Relaxed surfaces of Ta4Ga2C (Pbam)

Miller indices refer to the conventional cell with roughly a = 7.3 Å, b = 10.0 Å, c = 3.1 Å. A slab's termination, or an adsorbate's site, needn't be the most stable one. Unless it was free, the lattice is the bulk crystal's, which may come from another functional.

A (221) slab (10 C, 20 Ga and 40 Ta atoms), relaxed in r2SCAN with the first 26 atoms held:
70
Lattice="9.4852 0 0 3.9907 10.9586 0 0 0 26.2116" pbc="T T F"
Ta 8.479 8.302 11.026
Ga 9.899 5.929 11.243
Ta 5.728 9.499 11.234
Ta 7.253 2.542 11.618
Ta 10.471 10.45 11.684
Ga 3.837 0.204 11.764
Ga 3.161 2.751 12.331
Ta 10.003 3.464 12.411
Ta 9.231 0.413 12.477
Ta 5.261 4.414 12.861
Ga 10.575 7.984 12.852
C 7.244 0.977 13.106
Ta 2.51 5.612 13.069
C 4.497 6.457 13.106
Ta 6.484 7.301 13.142
Ga 7.904 4.929 13.36
Ta 3.733 8.499 13.351
Ta 5.257 1.542 13.735
Ta 8.476 9.45 13.8
Ga 5.833 10.162 13.881
Ga 1.166 1.751 14.447
Ta 8.008 2.463 14.528
Ta 11.226 10.371 14.593
Ta 3.265 3.414 14.977
Ga 8.58 6.984 14.969
Ta 10 4.612 15.186
Ta 0.964 1.416 7.804
Ta 3.522 2.318 8.487
Ga 4.894 9.824 8.623
C 8.41 8.522 8.708
C 1.63 3.133 8.809
Ta 9.124 6.504 8.813
Ta 6.525 7.672 8.925
Ta 10.347 9.342 9.067
Ta 7.569 10.462 9.144
Ga 11.722 6.971 9.327
Ga 5.847 1.093 9.446
Ta 9.204 3.515 9.526
Ta 8.533 0.563 9.599
Ga 5.122 3.839 10.15
Ta 2.458 4.424 10.271
Ta 1.759 1.415 10.408
Ta 7.285 5.467 10.734
Ga 12.594 9.018 10.699
C 9.243 1.993 11.045
Ta 4.482 6.592 10.952
C 6.463 7.463 11.024
C 2.518 5.473 15.205
Ta 4.52 6.251 15.239
C 9.242 10.893 15.192
Ta 11.167 7.477 15.432
Ga 5.902 3.868 15.482
Ta 3.245 0.541 15.774
Ta 6.552 8.477 15.988
Ga 3.911 8.802 16.125
Ta 5.996 1.358 16.614
Ta 9.212 9.362 16.767
Ga 8.719 1.232 16.952
Ga 6.611 5.99 16.97
Ta 1.569 2.549 17.126
Ta 8.104 3.747 17.153
Ta 2.453 5.378 17.332
Ta 9.228 6.411 17.443
C 7.257 9.866 17.43
C 10.083 4.449 17.506
Ga 4.245 3.261 17.579
Ga 11.681 10.138 17.614
Ta 5.305 10.597 17.6
Ga 11.197 7.858 18.281
Ta 3.846 0.689 18.357

A (121) slab (10 C, 20 Ga and 40 Ta atoms), relaxed in r2SCAN with the first 25 atoms held:
70
Lattice="7.8473 0 0 2.4118 11.4105 0 0 0 26.7404" pbc="T T F"
Ta 5.115 8.387 11.316
Ga 7.05 10.309 11.438
Ga 2.524 7.516 11.472
C 0.306 0.09 11.919
Ga 3.821 1.282 12.399
Ga 8.347 4.075 12.365
Ta 5.756 3.204 12.521
Ta 6.631 6.219 12.747
Ta 6.355 0.318 13.091
C 4.833 5.094 13.147
Ta 8.436 8.598 13.066
Ta 1.229 1.589 13.228
Ta 3.31 9.87 13.203
Ta 3.034 3.968 13.547
Ta 3.909 6.983 13.773
Ga 1.318 6.112 13.93
Ga 5.844 8.905 13.896
C 9.359 10.097 14.376
Ga 7.141 2.671 14.822
Ga 5.027 11.289 14.856
Ta 4.55 1.8 14.978
Ta 5.425 4.816 15.205
Ta 7.23 7.194 15.524
Ta 7.561 10.324 15.549
C 3.627 3.69 15.604
Ga 6.1 4.187 7.489
Ga 2.756 6.787 7.648
Ta 8.078 6.018 7.823
Ta 8.993 8.979 8.04
C 7.131 7.914 8.091
Ta 0.95 3.216 8.274
Ta 3.106 11.38 8.317
Ta 3.298 1.353 8.362
Ta 3.528 4.36 8.358
Ta 5.416 6.774 8.646
Ga 5.849 0.222 8.734
Ta 6.291 9.763 8.874
Ga 3.74 8.884 8.961
C 1.512 1.531 9.469
Ga 5.061 2.692 9.91
Ga 1.704 5.47 10.002
Ta 6.985 4.635 10.106
Ta 7.831 7.626 10.29
Ta 7.537 1.699 10.578
Ta 9.647 10.005 10.579
C 5.999 6.494 10.699
Ta 4.518 11.273 10.736
Ta 2.454 2.959 10.794
Ta 4.228 5.354 11.08
Ta 7.879 0.17 15.723
Ta 2.14 8.484 15.693
Ta 1.803 2.553 16.014
Ta 2.673 5.556 16.194
Ga 7.938 4.744 16.341
Ga 4.628 7.479 16.439
C 8.177 8.631 16.842
Ga 5.9 1.313 17.326
Ta 3.355 0.42 17.408
Ga 3.837 9.927 17.576
Ta 4.179 3.364 17.662
Ta 8.994 10.26 17.908
Ta 6.43 8.865 18.002
Ta 6.072 5.783 18.07
Ta 8.75 6.991 18.13
C 2.481 2.22 18.212
Ta 0.635 1.149 18.284
Ta 1.515 4.088 18.506
Ga 6.851 3.323 18.595
Ga 3.488 5.794 18.837
C 6.972 7.266 19.102

A (101) slab (8 C, 16 Ga and 32 Ta atoms), relaxed in r2SCAN:
56
Lattice="7.8473 0 0 0 9.9078 0 0 0 26.6162" pbc="T T F"
Ta 1.176 0.844 7.661
C 7.23 9.833 8.234
Ga 3.791 1.53 8.303
Ta 6.455 1.872 8.263
Ga 2.846 8.889 8.578
Ta 0.315 8.105 8.946
Ta 4.484 4.117 9.067
Ta 5.467 9.2 9.246
Ta 1.742 2.926 9.424
Ga 6.156 6.342 9.416
C 2.648 4.911 9.636
Ga 7.075 3.786 10.001
Ta 3.58 6.817 10.096
Ta 0.067 0.708 10.336
Ta 0.958 5.72 10.617
Ta 5.161 1.939 10.754
Ga 1.73 8.571 11.151
C 6.019 9.862 11.211
Ga 2.523 1.235 11.438
Ta 6.96 7.94 11.568
Ta 3.301 4.117 11.682
Ta 4.232 9.088 12.104
Ta 0.583 2.97 12.247
Ga 5.03 6.179 12.357
C 1.489 4.925 12.57
Ga 5.832 3.645 12.793
Ta 2.439 6.84 13.01
Ta 6.637 0.755 13.108
Ta 7.555 5.709 13.508
Ta 3.905 1.886 13.606
Ga 0.513 8.599 13.823
C 4.855 9.879 14.047
Ga 1.315 1.225 14.259
Ta 5.761 7.924 14.369
Ta 2.113 4.134 14.512
Ta 3.044 9.071 14.934
Ta 7.231 2.986 15.048
Ga 3.822 6.189 15.178
C 0.326 4.908 15.405
Ga 4.614 3.617 15.465
Ta 1.183 6.893 15.862
Ta 5.387 0.766 15.999
Ta 6.278 5.662 16.28
Ta 2.765 1.863 16.52
Ga 7.117 8.74 16.615
C 3.696 9.865 16.98
Ga 0.189 1.388 17.2
Ta 4.602 7.88 17.193
Ta 0.877 4.246 17.37
Ta 1.861 9.071 17.549
Ta 6.03 3.151 17.67
Ga 3.498 3.935 18.038
Ga 2.554 6.484 18.314
C 6.962 4.879 18.382
Ta 7.737 6.826 18.354
Ta 5.168 5.798 18.955

A (110) slab (8 C, 16 Ga and 32 Ta atoms), relaxed in r2SCAN with the first 18 atoms held:
56
Lattice="6.1524 0 0 0 12.2589 0 0 0 26.5693" pbc="T T F"
Ta 0 11.776 11.349
Ta 3.076 11.776 11.349
Ta 0 4.387 12.267
Ta 3.076 4.387 12.267
Ga 0 7.144 12.566
Ga 3.076 7.144 12.566
Ta 1.538 9.395 12.718
Ta 4.614 9.395 12.718
Ga 0 1.538 13.285
Ga 3.076 1.538 13.285
Ga 0 11.216 14.065
Ga 3.076 11.216 14.065
Ta 1.538 3.359 14.632
Ta 4.614 3.359 14.632
Ga 0 5.61 14.784
Ga 3.076 5.61 14.784
Ta 0 8.367 15.083
Ta 3.076 8.367 15.083
Ga 0 9.387 7.556
Ga 0 6.961 8.167
Ga 3.076 6.672 8.271
Ga 3.076 1.241 8.926
Ga 0 1.355 8.867
Ta 1.525 11.322 8.877
Ta 4.627 11.322 8.877
Ta 3.076 4.054 9.343
Ta 0 4.229 9.273
Ta 3.076 8.985 10.016
Ta 0 8.955 10.253
Ta 1.528 6.416 10.455
Ta 4.625 6.416 10.455
C 1.534 4.24 10.758
C 4.618 4.24 10.758
C 1.544 10.367 10.785
C 4.609 10.367 10.785
Ta 1.532 2.074 11.066
Ta 4.62 2.074 11.066
Ta 0 0.966 15.983
Ta 3.076 0.982 15.981
Ta 1.536 10.673 16.293
Ta 4.617 10.673 16.293
C 1.535 2.39 16.537
C 4.617 2.39 16.537
C 1.544 8.497 16.574
C 4.609 8.497 16.574
Ta 1.486 6.318 16.928
Ta 4.666 6.318 16.928
Ta 0 3.753 17.213
Ta 3.076 3.773 17.268
Ta 0 8.577 17.993
Ta 3.076 8.615 18.02
Ta 1.549 1.444 18.421
Ta 4.603 1.444 18.421
Ga 0 11.494 18.426
Ga 3.076 11.485 18.427
Ga 3.076 5.998 18.992

A (211) slab (10 C, 20 Ga and 40 Ta atoms), relaxed in r2SCAN with the first 28 atoms held:
70
Lattice="9.4852 0 0 1.9953 10.1807 0 0 0 26.8017" pbc="T T F"
C 9.239 3.475 11.434
Ta 7.253 4.158 11.932
Ga 10.575 9.738 12.007
Ta 1.738 0.164 12.388
Ta 6.484 9.13 12.433
Ta 10.003 5.224 12.516
Ta 6.48 1.187 12.63
Ga 3.837 1.901 12.561
Ga 3.161 4.511 12.585
C 4.497 8.296 12.573
Ta 2.51 7.462 12.713
Ta 5.261 6.248 12.758
Ga 7.904 6.855 13.139
Ta 9.231 2.254 13.214
C 7.244 2.937 13.712
Ta 5.257 3.62 14.211
Ga 8.58 9.199 14.286
Ta 4.488 8.591 14.712
Ta 11.223 9.806 14.667
Ga 1.842 1.362 14.84
Ta 8.008 4.686 14.795
Ta 4.485 0.649 14.909
Ga 1.166 3.972 14.864
C 2.502 7.758 14.852
Ta 3.265 5.709 15.036
Ta 10 6.924 14.991
Ga 5.908 6.316 15.418
Ta 7.235 1.715 15.493
Ga 2.934 0.772 7.49
C 8.398 9.315 7.849
Ta 5.585 1.071 7.993
Ga 7.58 2.945 7.953
Ga 7.132 5.695 8.017
Ta 8.363 0.034 8.061
Ta 6.5 8.502 8.206
Ta 0.845 2.301 8.276
Ta 9.162 7.413 8.355
Ga 2.291 7.965 8.744
Ta 3.689 3.25 8.765
C 1.738 4.056 9.004
Ta 9.234 4.657 9.605
Ga 1.149 0.03 9.681
Ta 3.783 0.724 10.148
Ga 5.147 5.167 10.142
Ta 2.461 5.695 10.175
Ta 8.493 9.656 10.166
Ta 8.506 1.707 10.33
Ga 5.855 2.506 10.304
C 6.463 8.8 10.314
Ta 7.323 6.814 10.528
Ta 4.491 7.965 10.462
Ta 1.758 2.776 10.935
Ga 9.932 7.38 10.92
C 5.255 2.384 15.93
Ta 3.227 3.044 16.429
Ga 6.582 8.7 16.76
Ta 9.23 9.149 16.834
Ta 5.895 4.115 17.042
Ta 2.435 8.084 16.972
Ta 2.486 0.195 17.11
Ta 8.077 6.356 17.125
Ga 9.296 0.697 17.289
Ga 8.6 3.608 17.312
Ta 1.348 5.229 17.261
C 10.011 7.214 17.314
Ta 5.269 1.218 17.686
Ga 4.03 5.968 17.653
C 3.356 1.682 18.339
Ta 1.466 2.603 18.478
Ta 3.996 3.608 18.965

A (031) slab (10 C, 20 Ga and 40 Ta atoms), relaxed in r2SCAN with the first 26 atoms held:
70
Lattice="7.2192 0 0 0 13.54 0 0 0 25.9506" pbc="T T F"
Ta 4.613 1.908 11.031
Ga 3.165 4.222 11.085
Ta 2.31 0.002 11.358
Ta 5.92 4.583 11.421
Ga 6.775 0.363 11.694
Ta 1.003 2.677 11.748
C 3.61 11.923 11.952
Ta 6.216 7.629 12.156
Ga 0.444 9.944 12.21
Ta 1.299 5.723 12.483
Ta 4.909 10.305 12.546
Ga 4.054 6.085 12.819
Ta 2.606 8.399 12.873
C 0 4.105 13.077
Ga 3.165 2.125 13.336
Ta 4.613 13.351 13.282
Ta 2.31 11.445 13.609
Ta 5.92 2.486 13.672
Ga 6.775 11.806 13.945
Ta 1.003 0.58 13.999
C 3.61 9.827 14.203
Ta 6.216 5.533 14.407
Ga 0.444 7.847 14.461
Ta 1.299 3.627 14.734
Ta 4.909 8.208 14.797
Ga 4.054 3.988 15.07
C 3.84 2.565 7.64
Ga 0.445 0.428 7.848
Ta 6.182 11.81 7.853
Ta 4.895 0.89 8.067
Ta 1.137 10.028 8.148
Ga 4.007 10.284 8.266
Ta 2.622 12.564 8.447
C 0.072 8.35 8.645
Ta 4.687 3.963 8.816
Ta 2.36 2.099 8.994
Ga 3.252 6.146 9.119
Ta 6.005 6.794 9.179
Ga 6.798 2.411 9.41
Ta 0.9 4.76 9.589
C 3.588 0.484 9.69
Ta 6.157 9.755 9.869
Ga 0.461 12.052 10.047
Ta 1.357 7.779 10.195
Ta 4.935 12.421 10.302
Ga 4.066 8.203 10.531
Ta 2.603 10.491 10.631
C 7.205 6.22 10.827
Ta 2.564 6.31 15.144
C 0 1.995 15.325
Ta 4.605 11.255 15.537
Ga 3.141 0.026 15.621
Ta 2.28 9.331 15.838
Ta 5.837 0.449 15.975
Ga 6.75 9.687 16.11
Ta 1.06 11.978 16.304
C 3.616 7.736 16.428
Ta 6.282 3.447 16.578
Ga 0.372 5.812 16.756
Ta 1.184 1.441 16.976
Ta 4.811 6.073 17.014
Ga 3.951 2.093 17.111
Ta 2.565 4.323 17.253
C 7.151 13.388 17.503
Ta 4.596 9.126 17.714
Ga 3.202 11.393 17.911
Ta 2.269 7.362 18.009
Ta 6.086 11.695 17.998
Ta 1.028 9.845 18.312
Ga 6.711 7.703 18.363

A (010) slab (4 C, 8 Ga and 16 Ta atoms), relaxed in r2SCAN with the first 16 atoms held:
28
Lattice="3.0762 0 0 0 7.2192 0 0 0 34.2221" pbc="T T F"
Ga 0 0.444 11.91
Ta 0 4.909 12.404
C 1.538 3.61 13.183
Ta 0 2.31 13.962
Ga 0 6.775 14.456
Ta 1.538 4.613 15.134
Ta 1.538 1.003 16.186
Ga 0 3.165 16.864
Ta 0 5.92 17.358
C 1.538 0 18.137
Ta 0 1.299 18.916
Ga 0 4.054 19.41
Ta 1.538 6.216 20.088
Ta 1.538 2.606 21.14
Ga 0 0.444 21.818
Ta 0 4.909 22.312
Ta 0 5.975 7.729
C 1.538 0.162 8.128
Ta 0 1.301 9.045
Ga 0 4 9.486
Ta 1.538 6.218 10.183
Ta 1.538 2.596 11.257
C 1.538 3.617 23.093
Ta 0 2.256 23.871
Ga 0 6.737 24.344
Ta 1.538 4.601 25.009
Ta 1.538 1.067 25.945
Ga 0 3.14 26.695
